Relaxed point defects in NdAlO3 (Cmcm)

Each is one defect in a periodic cell, named by the atoms that it adds and removes. Nearby atoms may have rearranged, and its site needn't be the most stable one. Unless it was free, the lattice is the bulk crystal's, which may come from another functional.

One interstitial Li atom (Al18LiNd18O54, charge +1), loosely relaxed in r2SCAN:
91
Lattice="0 0 10.097 6.0344 -10.4458 0 6.0344 10.4458 0" pbc="T T T"
Nd 2.029 -3.481 0.015
Nd 6.024 -3.487 0.015
Nd 10.048 3.49 0.017
O 6.032 -5.66 0.9
O 3.898 -2.388 0.918
O 8.169 -2.388 0.908
O 9.928 1.075 0.913
O 8.173 4.569 0.922
O 6.02 8.269 0.891
O 5.785 1.452 1.015
O 3.904 4.27 1.042
O 2.446 1.242 1.063
Li 4.044 2.328 1.312
O 6.082 -9.81 2.429
O 7.477 -0.277 2.442
O 4.556 6.621 2.446
O 4.555 -7.265 2.512
Al 6.026 -6.277 2.543
O 6.032 -2.875 2.518
Al 4.448 -2.086 2.542
Al 7.594 -2.05 2.508
Al 10.523 1.416 2.506
Al 7.634 4.906 2.543
O 7.516 6.671 2.513
Al 6.025 7.62 2.516
O 7.492 -7.24 2.584
O 4.554 -0.334 2.589
Al 6 0.669 2.562
Al 1.601 1.451 2.555
O 6.073 4.103 2.589
Al 4.486 4.866 2.555
O 3.893 -2.434 4.141
O 8.182 -2.356 4.101
O 9.971 1.058 4.103
O 8.211 4.594 4.142
O 5.997 8.25 4.142
O 6 -5.65 4.172
O 2.115 1.085 4.167
O 6.046 1.289 4.189
O 3.907 4.583 4.16
Nd 10.012 -3.48 5.045
Nd 8.089 0.004 5.039
Nd 2.042 -3.496 5.07
Nd 6.018 -3.479 5.056
Nd 3.988 -0.012 5.069
Nd 2.04 3.486 5.069
Nd 6.05 3.485 5.067
Nd 10.042 3.486 5.057
Nd 6.036 10.437 5.052
O 6.044 -1.303 5.945
O 6.017 -8.278 5.953
O 3.901 -4.573 6.004
O 8.155 -4.545 5.972
O 2.133 -1.105 5.989
O 9.916 -1.094 5.969
O 3.906 2.39 5.984
O 8.194 2.381 5.975
O 6.04 5.663 5.964
Al 6.025 -7.65 7.577
O 4.554 -6.673 7.615
O 7.482 -6.645 7.567
Al 4.464 -4.904 7.602
Al 7.611 -4.88 7.576
O 6.035 -4.087 7.62
Al 1.549 -1.412 7.585
Al 10.475 -1.421 7.562
Al 6.057 -0.68 7.571
O 4.574 0.288 7.591
O 7.543 0.278 7.582
Al 7.636 2.04 7.573
Al 4.465 2.062 7.59
O 6.06 2.845 7.595
Al 6.015 6.3 7.584
O 4.535 7.265 7.576
O 7.491 7.271 7.62
O 6.009 9.833 7.568
O 6.067 -8.282 9.215
O 3.887 -4.571 9.201
O 8.204 -4.596 9.187
O 6.053 -1.292 9.217
O 2.082 -1.061 9.201
O 9.937 -1.1 9.19
O 3.883 2.403 9.176
O 8.177 2.371 9.193
O 5.993 5.684 9.226
Nd 8 -6.92 10.023
Nd 3.999 -0.113 10.027
Nd 6.163 3.524 10.025
Nd 10.031 -3.455 10.096
Nd 8.085 -0.021 10.095
Nd 12.002 -0.016 10.087

One interstitial Li atom (Al18LiNd18O54, charge -1), relaxed in r2SCAN:
91
Lattice="0 0 10.097 6.0344 -10.4458 0 6.0344 10.4458 0" pbc="T T T"
Nd 6.012 -3.476 0.013
Nd 6.077 3.423 0.113
O 6.028 1.09 0.613
O 6.048 -5.69 0.887
O 3.909 -2.378 0.9
O 8.132 -2.342 0.91
O 9.917 1.08 0.881
O 8.219 4.617 0.926
O 6.026 8.26 0.858
O 2.359 1.232 1.04
O 3.814 4.348 1.071
Li 3.715 2.52 1.859
O 6.026 -9.87 2.412
O 4.479 6.765 2.436
O 4.573 -7.296 2.496
Al 6.039 -6.311 2.522
O 6.021 -2.85 2.511
Al 4.455 -2.023 2.515
Al 7.555 -1.957 2.507
O 4.569 -0.273 2.526
O 7.432 -0.188 2.504
Al 5.93 0.96 2.543
Al 10.48 1.389 2.49
O 6.078 4.513 2.548
Al 4.428 5.008 2.543
Al 7.708 5.048 2.519
O 7.601 6.813 2.5
Al 6.03 7.651 2.499
O 7.506 -7.293 2.585
Al 1.536 1.382 2.554
O 6.017 -5.673 4.144
O 3.895 -2.391 4.115
O 8.158 -2.351 4.085
O 9.972 1.055 4.107
O 8.268 4.634 4.09
O 3.844 4.671 4.132
O 5.999 8.246 4.142
O 2.046 1.027 4.166
O 6.07 1.058 4.446
Nd 5.981 3.395 4.857
Nd 6.018 -3.476 5.018
Nd 10 -3.463 5.044
Nd 4 -0.022 5.024
Nd 8.057 -0.013 5.02
Nd 2.044 3.486 5.045
Nd 10.014 3.471 5.038
Nd 2.045 -3.488 5.071
Nd 12.048 -0.025 5.068
O 6.021 -8.277 5.937
O 6.037 5.624 5.922
O 3.903 -4.56 5.983
O 8.144 -4.547 5.959
O 6.032 -1.384 5.972
O 2.123 -1.147 5.985
O 9.931 -1.129 5.97
O 3.877 2.412 5.954
O 8.203 2.398 5.957
Al 6.037 -0.676 7.549
Al 7.595 2.083 7.549
Al 6.018 -7.644 7.552
O 4.555 -6.667 7.585
O 7.479 -6.646 7.55
Al 4.461 -4.9 7.578
Al 7.605 -4.878 7.561
O 6.032 -4.112 7.602
Al 10.488 -1.463 7.558
Al 1.55 -1.446 7.581
O 4.565 0.307 7.555
O 7.505 0.308 7.572
Al 4.475 2.083 7.555
O 6.035 2.876 7.568
Al 6.009 6.202 7.574
O 4.549 7.221 7.564
O 7.463 7.233 7.615
O 6.014 9.813 7.551
O 6.023 -1.378 9.139
O 3.86 2.418 9.139
O 6.057 -8.289 9.179
O 3.892 -4.568 9.177
O 8.198 -4.592 9.168
O 2.081 -1.076 9.186
O 9.958 -1.134 9.173
O 8.177 2.424 9.157
O 5.972 5.624 9.236
Nd 8.019 -6.945 9.979
Nd 2.042 -3.467 10.078
Nd 10.003 -3.427 10.08
Nd 4.036 -0.049 10.051
Nd 8.017 -0.004 10.096
Nd 11.986 -0.032 10.052
Nd 10.005 3.48 10.087

One interstitial Li atom (Al18LiNd18O54, atomic moments summing to 0.4 μB), loosely relaxed in r2SCAN:
91
Lattice="0 0 10.097 6.0344 -10.4458 0 6.0344 10.4458 0" pbc="T T T"
Nd 2.028 -3.467 -0.001
O 6.011 -5.663 0.874
O 3.9 -2.388 0.901
O 8.152 -2.38 0.892
O 9.915 1.092 0.891
O 8.163 4.589 0.904
O 6.018 8.274 0.873
O 2.391 1.227 1.026
O 5.799 1.44 0.988
O 3.886 4.311 1.012
Li 4.019 2.335 1.524
O 6.065 -9.797 2.388
O 7.446 -0.264 2.41
O 4.549 6.63 2.406
O 4.531 -7.256 2.495
Al 5.999 -6.27 2.52
O 6.027 -2.883 2.504
Al 4.445 -2.094 2.525
Al 7.577 -2.032 2.491
Al 10.509 1.423 2.486
Al 7.631 4.929 2.523
O 7.516 6.693 2.499
Al 6.013 7.625 2.498
O 7.459 -7.245 2.553
O 4.558 -0.344 2.568
Al 5.97 0.718 2.584
Al 1.607 1.443 2.557
O 6.061 4.149 2.556
Al 4.449 4.865 2.555
O 5.997 -5.647 4.148
O 3.884 -2.437 4.119
O 8.175 -2.338 4.081
O 9.965 1.055 4.083
O 8.201 4.603 4.117
O 5.979 8.254 4.125
O 1.989 1.044 4.201
O 3.9 4.72 4.195
O 6.127 1.212 4.261
Nd 6.013 -3.472 5.043
Nd 10 -3.455 5.044
Nd 3.951 0.035 5.017
Nd 8.083 0.002 5.03
Nd 2.065 3.491 5.001
Nd 5.984 3.466 5.006
Nd 10.017 3.489 5.042
Nd 2.039 -3.489 5.057
Nd 12.042 -0.003 5.051
O 5.994 -8.26 5.936
O 6.033 -1.315 5.938
O 6.04 5.657 5.948
O 3.894 -4.569 5.986
O 8.131 -4.521 5.965
O 2.132 -1.112 5.973
O 9.912 -1.086 5.983
O 3.883 2.401 5.976
O 8.204 2.388 5.967
Al 6.022 -7.64 7.557
O 4.552 -6.66 7.606
O 7.484 -6.646 7.561
Al 4.45 -4.895 7.585
Al 7.602 -4.883 7.564
O 6.024 -4.092 7.611
Al 1.558 -1.41 7.572
Al 10.478 -1.418 7.569
Al 6.035 -0.673 7.55
O 4.558 0.3 7.575
O 7.513 0.295 7.574
Al 4.453 2.069 7.575
Al 7.615 2.059 7.551
O 6.038 2.857 7.572
Al 6.015 6.291 7.568
O 4.539 7.266 7.576
O 7.486 7.272 7.608
O 6.015 9.832 7.567
O 6.053 -8.277 9.194
O 3.875 -4.562 9.181
O 8.19 -4.591 9.177
O 6.034 -1.287 9.197
O 2.092 -1.056 9.187
O 9.93 -1.092 9.186
O 3.874 2.408 9.16
O 8.151 2.385 9.176
O 5.99 5.689 9.215
Nd 8.01 -6.937 10.017
Nd 4.001 -0.08 10.032
Nd 6.116 3.523 10.023
Nd 6.022 -3.48 10.092
Nd 10.015 -3.452 10.093
Nd 8.071 -0.005 10.086
Nd 12.01 -0.012 10.082
Nd 10.014 3.49 10.092
